Relaxed structures: Sr3In4O9

In Sr3In4O9, a fraction x of the Sr atoms was replaced by Ca. Every composition used one cell of 16 atoms with 3 of these sites, and the atoms and the lattice relaxed.

Sr3In4O9 (R32), relaxed in HSE06 (VASP):
{"group": "R32", "cell": {"a": 5.788, "c": 24.275}, "sites": [["In", "6c", 0, 0, 0.158], ["In", "6c", 0, 0, 0.2816], ["O", "9d", 0, 0.4199, 0], ["O", "18f", 0.0158, 0.5909, 0.4437], ["Sr", "3a", 0, 0, 0], ["Sr", "6c", 0, 0, 0.4136]]}

Sr3In4O9 (R32), relaxed in N12 (VASP):
{"group": "R32", "cell": {"a": 5.764, "c": 24.161}, "sites": [["In", "6c", 0, 0, 0.1578], ["In", "6c", 0, 0, 0.2816], ["O", "9d", 0, 0.4177, 0], ["O", "18f", 0.0158, 0.5941, 0.4436], ["Sr", "3a", 0, 0, 0], ["Sr", "6c", 0, 0, 0.4135]]}

Sr2CaIn4O9 (R32), unstable to distortion according to a learned potential, relaxed in PBEsol (VASP):
{"group": "R32", "cell": {"a": 5.739, "c": 24.251}, "sites": [["Ca", "3a", 0, 0, 0], ["In", "6c", 0, 0, 0.158], ["In", "6c", 0, 0, 0.2822], ["O", "9d", 0, 0.3915, 0], ["O", "18f", 0.017, 0.5973, 0.4436], ["Sr", "6c", 0, 0, 0.4137]]}

Sr2CaIn4O9 (R32), unstable to distortion according to a learned potential, relaxed in r2SCAN (VASP):
{"group": "R32", "cell": {"a": 5.757, "c": 24.287}, "sites": [["Ca", "3a", 0, 0, 0], ["In", "6c", 0, 0, 0.1579], ["In", "6c", 0, 0, 0.2823], ["O", "9d", 0, 0.3944, 0], ["O", "18f", 0.0164, 0.5934, 0.4435], ["Sr", "6c", 0, 0, 0.414]]}

Sr2CaIn4O9 (R32), unstable to distortion according to a learned potential, relaxed in N12 (VASP):
{"group": "R32", "cell": {"a": 5.717, "c": 24.157}, "sites": [["Ca", "3a", 0, 0, 0], ["In", "6c", 0, 0, 0.1577], ["In", "6c", 0, 0, 0.2821], ["O", "9d", 0, 0.3905, 0], ["O", "18f", 0.0176, 0.5979, 0.4437], ["Sr", "6c", 0, 0, 0.4136]]}

SrCa2In4O9 (R32), relaxed in PBEsol (VASP):
{"group": "R32", "cell": {"a": 5.681, "c": 24.096}, "sites": [["Ca", "6c", 0, 0, 0.4087], ["In", "6c", 0, 0, 0.1569], ["In", "6c", 0, 0, 0.2803], ["O", "9d", 0, 0.4209, 0], ["O", "18f", 0.0155, 0.6219, 0.4434], ["Sr", "3a", 0, 0, 0]]}

SrCa2In4O9 (R32), relaxed in N12 (VASP):
{"group": "R32", "cell": {"a": 5.657, "c": 23.981}, "sites": [["Ca", "6c", 0, 0, 0.4088], ["In", "6c", 0, 0, 0.1566], ["In", "6c", 0, 0, 0.2802], ["O", "9d", 0, 0.4206, 0], ["O", "18f", 0.0158, 0.6224, 0.4434], ["Sr", "3a", 0, 0, 0]]}

Ca3In4O9 (R32), unstable to distortion according to a learned potential, relaxed in HSE06 (VASP):
{"group": "R32", "cell": {"a": 5.643, "c": 24.073}, "sites": [["Ca", "3a", 0, 0, 0], ["Ca", "6c", 0, 0, 0.4095], ["In", "6c", 0, 0, 0.1566], ["In", "6c", 0, 0, 0.281], ["O", "9d", 0, 0.3959, 0], ["O", "18f", 0.0177, 0.6221, 0.4436]]}

Ca3In4O9 (R32), unstable to distortion according to a learned potential, relaxed in N12 (VASP):
{"group": "R32", "cell": {"a": 5.611, "c": 23.945}, "sites": [["Ca", "3a", 0, 0, 0], ["Ca", "6c", 0, 0, 0.4094], ["In", "6c", 0, 0, 0.1564], ["In", "6c", 0, 0, 0.281], ["O", "9d", 0, 0.393, 0], ["O", "18f", 0.018, 0.6261, 0.4435]]}
